Relaxed crystal structures

ZrV2 (Fd-3m), relaxed in PBEsol:
{"group": "Fd-3m", "origin": 2, "cell": {"a": 7.255}, "sites": [["Zr", "8a", 0.125, 0.125, 0.125], ["V", "16d", 0.5, 0.5, 0.5]]}

V15Bi (Pm-3m), relaxed in PBEsol:
{"group": "Pm-3m", "cell": {"a": 6.016}, "sites": [["Bi", "1a", 0, 0, 0], ["V", "8g", 0.2619, 0.2619, 0.2619], ["V", "3d", 0.5, 0, 0], ["V", "3c", 0, 0.5, 0.5], ["V", "1b", 0.5, 0.5, 0.5]]}

V14GaBi (F23), relaxed in PBEsol:
{"group": "F23", "cell": {"a": 9.581}, "sites": [["Bi", "4a", 0, 0, 0], ["V", "4b", 0.5, 0.5, 0.5], ["Ga", "4c", 0.25, 0.25, 0.25], ["V", "4d", 0.75, 0.75, 0.75], ["V", "48h", -0.002, 0.2613, 0.1268]]}

V15Bi (Fm-3), relaxed in PBEsol:
{"group": "Fm-3", "cell": {"a": 9.571}, "sites": [["Bi", "4a", 0, 0, 0], ["V", "4b", 0.5, 0.5, 0.5], ["V", "8c", 0.25, 0.25, 0.25], ["V", "48h", 0, 0.2592, 0.1282]]}
